Relaxed surfaces of Y5Ru2Bi (I4/mcm)

Miller indices refer to the conventional cell with roughly a = 7.8 Å, c = 13.8 Å. A slab's termination, or an adsorbate's site, needn't be the most stable one. Unless it was free, the lattice is the bulk crystal's, which may come from another functional.

A (001) slab (4 Bi, 8 Ru and 20 Y atoms), relaxed in r2SCAN+rVV10 with the first 16 atoms held:
32
Lattice="7.7214 0 0 0 7.7214 0 0 0 27.3346" pbc="T T F"
Y 0 0 11.058
Ru 2.776 1.085 11.058
Ru 6.637 2.776 11.058
Y 3.861 3.861 11.058
Ru 1.085 4.945 11.058
Ru 4.945 6.637 11.058
Y 5.064 1.204 12.868
Y 1.204 2.657 12.868
Y 6.518 5.064 12.868
Y 2.657 6.518 12.868
Bi 0 0 14.467
Bi 3.861 3.861 14.467
Y 2.657 1.204 16.066
Y 6.518 2.657 16.066
Y 1.204 5.064 16.066
Y 5.064 6.518 16.066
Bi 0 0 7.754
Bi 3.861 3.861 7.754
Y 5.208 1.347 9.192
Y 1.347 2.514 9.192
Y 6.374 5.208 9.192
Y 2.514 6.374 9.192
Y 0 0 17.766
Y 3.861 3.861 17.766
Ru 4.974 1.113 18.005
Ru 1.113 2.748 18.005
Ru 6.608 4.974 18.005
Ru 2.748 6.608 18.005
Y 2.631 1.23 19.606
Y 6.491 2.631 19.606
Y 1.23 5.091 19.606
Y 5.091 6.491 19.606

A (001) slab (8 Bi, 16 Ru and 40 Y atoms), relaxed in r2SCAN+rVV10:
64
Lattice="7.7214 0 0 0 15.4427 0 0 0 28.9337" pbc="T T F"
Bi 7.708 0.051 7.718
Bi 3.848 3.81 7.718
Y 5.246 1.357 9.197
Y 1.386 2.503 9.197
Y 6.355 5.08 9.202
Y 2.495 14.223 9.202
Y 2.623 6.322 9.282
Y 5.051 8.95 9.304
Y 1.191 10.353 9.304
Y 6.484 12.981 9.282
Ru 2.749 8.817 10.908
Ru 6.61 10.486 10.908
Ru 0.967 4.967 11.007
Ru 5.001 6.666 10.965
Ru 1.14 12.637 10.965
Ru 4.827 14.336 11.007
Y 0.002 0.047 11.098
Ru 2.844 0.979 11.063
Ru 6.705 2.882 11.063
Y 3.862 3.814 11.098
Y 0.01 7.715 11.126
Y 3.871 11.588 11.126
Y 2.671 6.506 12.815
Y 5.046 8.909 12.831
Y 1.185 10.394 12.831
Y 6.532 12.798 12.815
Y 5.076 1.194 12.857
Y 1.216 2.666 12.857
Y 6.5 5.077 12.895
Y 2.639 14.226 12.895
Bi 3.861 3.869 14.467
Bi 0 7.757 14.467
Bi 3.861 11.547 14.467
Bi 0 15.434 14.467
Y 1.221 5.077 16.038
Y 5.082 14.226 16.038
Y 2.645 1.194 16.077
Y 6.506 2.666 16.077
Y 5.05 6.506 16.119
Y 2.676 8.909 16.103
Y 6.536 10.394 16.103
Y 1.19 12.798 16.119
Y 7.72 0.047 17.835
Y 3.859 3.814 17.835
Y 7.711 7.715 17.808
Y 3.85 11.588 17.808
Ru 4.877 0.979 17.87
Ru 1.016 2.882 17.87
Ru 6.755 4.967 17.926
Ru 2.894 14.336 17.926
Ru 2.721 6.666 17.968
Ru 4.972 8.817 18.025
Ru 1.111 10.486 18.025
Ru 6.581 12.637 17.968
Y 2.67 8.95 19.63
Y 6.531 10.353 19.63
Y 2.475 1.357 19.737
Y 6.336 2.503 19.737
Y 1.366 5.08 19.731
Y 5.098 6.322 19.652
Y 1.237 12.981 19.652
Y 5.227 14.223 19.731
Bi 0.013 0.051 21.216
Bi 3.874 3.81 21.216
